Relaxed structures from a DFT study of these cases:
- Al in place of one Rh atom in the top plane of the stepped Rh(211) surface
- Al in place of one Rh atom 0.7 Å below the stepped Rh(211) surface
- Al in place of one Rh atom 2.2 Å below the stepped Rh(211) surface
- Al in place of one Rh atom 4.5 Å below the stepped Rh(211) surface

They can include metastable forms, forms that only their symmetry keeps from distorting, and reference structures, such as a clean host or a free molecule. Many lattices were held, and may come from another functional. Learned potentials proposed many of the starting structures, and made any amorphous part.

A slab (1 Al and 55 Rh atoms), relaxed in rev-vdW-DF2 with the first 16 atoms held:
56
Lattice="8.5123 0 0 -1.7025 8.3403 0 0 0 23.6" pbc="T T F"
Rh 4.256 1.738 5.5
Rh 5.959 3.823 5.5
Rh -0.851 5.908 5.5
Rh 0.851 7.993 5.5
Rh 6.81 1.39 6.277
Rh 0 3.475 6.277
Rh 1.702 5.56 6.277
Rh 3.405 7.645 6.277
Rh 0.851 1.042 7.054
Rh 2.554 3.128 7.054
Rh 4.256 5.213 7.054
Rh 5.959 7.298 7.054
Rh 3.405 0.695 7.831
Rh 5.107 2.78 7.831
Rh 6.81 4.865 7.831
Rh 0 6.95 7.831
Rh 5.979 0.335 8.576
Rh 7.677 2.415 8.576
Rh 0.869 4.505 8.582
Rh 2.57 6.588 8.582
Rh 1.715 2.073 9.377
Rh 3.416 4.161 9.381
Rh 5.122 6.245 9.377
Rh -1.693 8.333 9.383
Rh 4.266 1.73 10.141
Rh 5.968 3.814 10.141
Rh -0.846 5.901 10.139
Rh 0.859 7.989 10.139
Rh 6.811 1.389 10.905
Rh 0.01 3.479 10.881
Rh 1.702 5.561 10.909
Rh 3.403 7.634 10.881
Rh 0.847 1.041 11.703
Rh 2.548 3.127 11.696
Rh 4.255 5.218 11.696
Rh 5.959 7.303 11.703
Rh 3.398 0.702 12.45
Rh 6.802 4.87 12.45
Rh -0.002 6.952 12.447
Rh 5.101 2.785 12.456
Rh 5.978 0.334 13.218
Rh 7.679 2.417 13.218
Rh 0.854 4.502 13.217
Rh 2.569 6.603 13.217
Rh 1.705 2.079 14.044
Rh 5.113 6.254 14.044
Rh 3.417 4.16 14.067
Rh -1.693 8.332 14.082
Rh 4.248 1.749 14.736
Rh 5.946 3.828 14.736
Rh -0.856 5.89 14.739
Rh 0.867 8.001 14.739
Al 6.767 1.426 15.418
Rh 1.664 5.592 15.449
Rh -0.026 3.503 15.463
Rh 3.373 7.665 15.463

A slab (1 Al and 55 Rh atoms), relaxed in rev-vdW-DF2 with the first 16 atoms held:
56
Lattice="8.5123 0 0 -1.7025 8.3403 0 0 0 23.6" pbc="T T F"
Rh 4.256 1.738 5.5
Rh 5.959 3.823 5.5
Rh -0.851 5.908 5.5
Rh 0.851 7.993 5.5
Rh 6.81 1.39 6.277
Rh 0 3.475 6.277
Rh 1.702 5.56 6.277
Rh 3.405 7.645 6.277
Rh 0.851 1.042 7.054
Rh 2.554 3.128 7.054
Rh 4.256 5.213 7.054
Rh 5.959 7.298 7.054
Rh 3.405 0.695 7.831
Rh 5.107 2.78 7.831
Rh 6.81 4.865 7.831
Rh 0 6.95 7.831
Rh 5.973 0.336 8.583
Rh 7.682 2.415 8.576
Rh 0.87 4.502 8.582
Rh 2.575 6.586 8.576
Rh 1.714 2.074 9.38
Rh 3.418 4.161 9.38
Rh 5.115 6.249 9.376
Rh -1.695 8.334 9.376
Rh 4.261 1.734 10.149
Rh 5.972 3.825 10.121
Rh -0.849 5.906 10.144
Rh 0.852 7.979 10.121
Rh 6.812 1.387 10.904
Rh -0.002 3.476 10.905
Rh 1.702 5.562 10.905
Rh 3.408 7.644 10.904
Rh 0.852 1.042 11.698
Rh 2.553 3.128 11.704
Rh 4.257 5.212 11.698
Rh 5.966 7.292 11.697
Rh 6.795 4.869 12.444
Rh -0.007 6.964 12.444
Rh 3.409 0.703 12.464
Rh 5.101 2.774 12.464
Rh 5.97 0.338 13.208
Rh 7.67 2.418 13.221
Rh 0.86 4.511 13.225
Rh 2.57 6.597 13.221
Rh 1.709 2.082 14.049
Rh 3.409 4.164 14.049
Rh 5.117 6.244 14.063
Rh -1.689 8.334 14.063
Rh 5.972 3.826 14.738
Rh -0.852 5.909 14.743
Rh 0.851 7.979 14.738
Al 4.224 1.764 14.771
Rh 6.702 1.427 15.451
Rh -0.042 3.506 15.461
Rh 1.664 5.596 15.461
Rh 3.347 7.744 15.451

A slab (1 Al and 55 Rh atoms), relaxed in rev-vdW-DF2 with the first 16 atoms held:
56
Lattice="8.5123 0 0 -1.7025 8.3403 0 0 0 23.6" pbc="T T F"
Rh 4.256 1.738 5.5
Rh 5.959 3.823 5.5
Rh -0.851 5.908 5.5
Rh 0.851 7.993 5.5
Rh 6.81 1.39 6.277
Rh 0 3.475 6.277
Rh 1.702 5.56 6.277
Rh 3.405 7.645 6.277
Rh 0.851 1.042 7.054
Rh 2.554 3.128 7.054
Rh 4.256 5.213 7.054
Rh 5.959 7.298 7.054
Rh 3.405 0.695 7.831
Rh 5.107 2.78 7.831
Rh 6.81 4.865 7.831
Rh 0 6.95 7.831
Rh 5.979 0.331 8.583
Rh 7.679 2.418 8.569
Rh 0.868 4.504 8.581
Rh 2.571 6.588 8.569
Rh 1.713 2.073 9.379
Rh 3.419 4.162 9.379
Rh 5.121 6.252 9.381
Rh -1.697 8.328 9.381
Rh 4.272 1.725 10.144
Rh 5.968 3.817 10.139
Rh -0.836 5.895 10.137
Rh 0.859 7.985 10.139
Rh 6.821 1.391 10.91
Rh 0.007 3.472 10.903
Rh 1.707 5.554 10.903
Rh 3.406 7.635 10.91
Rh 0.837 1.039 11.691
Rh 2.556 3.126 11.697
Rh 4.257 5.227 11.691
Rh 5.946 7.308 11.731
Rh 3.402 0.7 12.449
Rh 5.102 2.782 12.449
Rh 6.802 4.871 12.442
Rh -0.008 6.956 12.442
Al 5.955 0.351 13.215
Rh 7.675 2.418 13.219
Rh 0.869 4.503 13.22
Rh 2.571 6.592 13.219
Rh 1.721 2.067 14.06
Rh 3.426 4.155 14.06
Rh 5.12 6.23 14.07
Rh -1.676 8.333 14.07
Rh 4.275 1.722 14.725
Rh 5.968 3.809 14.733
Rh -0.846 5.903 14.722
Rh 0.867 7.986 14.733
Rh 6.783 1.39 15.411
Rh -0.026 3.493 15.447
Rh 1.68 5.582 15.447
Rh 3.4 7.672 15.411

A slab (1 Al and 55 Rh atoms), relaxed in rev-vdW-DF2 with the first 16 atoms held:
56
Lattice="8.5123 0 0 -1.7025 8.3403 0 0 0 23.6" pbc="T T F"
Rh 4.256 1.738 5.5
Rh 5.959 3.823 5.5
Rh -0.851 5.908 5.5
Rh 0.851 7.993 5.5
Rh 6.81 1.39 6.277
Rh 0 3.475 6.277
Rh 1.702 5.56 6.277
Rh 3.405 7.645 6.277
Rh 0.851 1.042 7.054
Rh 2.554 3.128 7.054
Rh 4.256 5.213 7.054
Rh 5.959 7.298 7.054
Rh 3.405 0.695 7.831
Rh 5.107 2.78 7.831
Rh 6.81 4.865 7.831
Rh 0 6.95 7.831
Rh 5.986 0.34 8.594
Rh 7.674 2.407 8.594
Rh 0.866 4.502 8.576
Rh 2.572 6.591 8.576
Rh 1.702 2.078 9.378
Rh 3.416 4.161 9.382
Rh 5.114 6.257 9.378
Rh -1.699 8.337 9.382
Rh 4.271 1.728 10.147
Rh 5.971 3.81 10.147
Rh -0.848 5.903 10.141
Rh 0.856 7.991 10.141
Al 6.809 1.391 10.9
Rh 0.012 3.485 10.905
Rh 1.705 5.558 10.906
Rh 3.398 7.632 10.905
Rh 0.84 1.048 11.694
Rh 2.555 3.127 11.702
Rh 4.257 5.211 11.702
Rh 5.951 7.308 11.694
Rh -0.012 6.96 12.444
Rh 3.408 0.704 12.451
Rh 5.104 2.783 12.453
Rh 6.802 4.86 12.451
Rh 5.975 0.356 13.214
Rh 7.656 2.415 13.214
Rh 0.865 4.506 13.22
Rh 2.568 6.592 13.22
Rh 1.713 2.075 14.058
Rh 3.409 4.167 14.073
Rh 5.119 6.247 14.058
Rh -1.7 8.338 14.056
Rh 4.256 1.738 14.749
Rh 5.958 3.823 14.749
Rh -0.851 5.909 14.729
Rh 0.85 7.992 14.729
Rh 6.772 1.421 15.457
Rh -0.024 3.517 15.457
Rh 1.669 5.588 15.458
Rh 3.359 7.661 15.457
